Relaxed structures: P-3m1 PdTe2(0001) on Pnma MoO3(100)

2 cells of PdTe2(0001) on 2 of MoO3(100), with [11-20] along [001]; the film is strained by +5.0% and −3.8% in the plane and −0.1% along its normal. The learned potential PET-MAD placed the film on the substrate, for up to three pairs of terminations. DFT then relaxed up to 6 Å on each side of the interface, with the rest of the substrate held and the rest of the film rigid, and the same atoms of each slab alone.

The strained slab of P-3m1 PdTe2(0001) alone (6 Pd and 12 Te atoms), relaxed in r2SCAN+rVV10:
18
Lattice="0 3.9015 0 -7.3737 0 0 0 0 26.88" pbc="T T F"
Te -2.728 1.845 6.95
Te -6.415 3.797 6.95
Pd -5.11 1.846 8.305
Pd -1.423 3.797 8.305
Te -0.125 1.846 9.646
Te -3.812 3.796 9.646
Te -2.484 1.846 12.078
Te -6.171 3.796 12.078
Pd -4.866 1.847 13.442
Pd -1.179 3.798 13.442
Te -7.247 1.848 14.805
Te -3.56 3.799 14.805
Te -2.27 1.839 17.235
Te -5.957 3.79 17.235
Pd -4.654 1.839 18.576
Pd -0.968 3.79 18.576
Te -7.033 1.84 19.93
Te -3.346 3.791 19.93
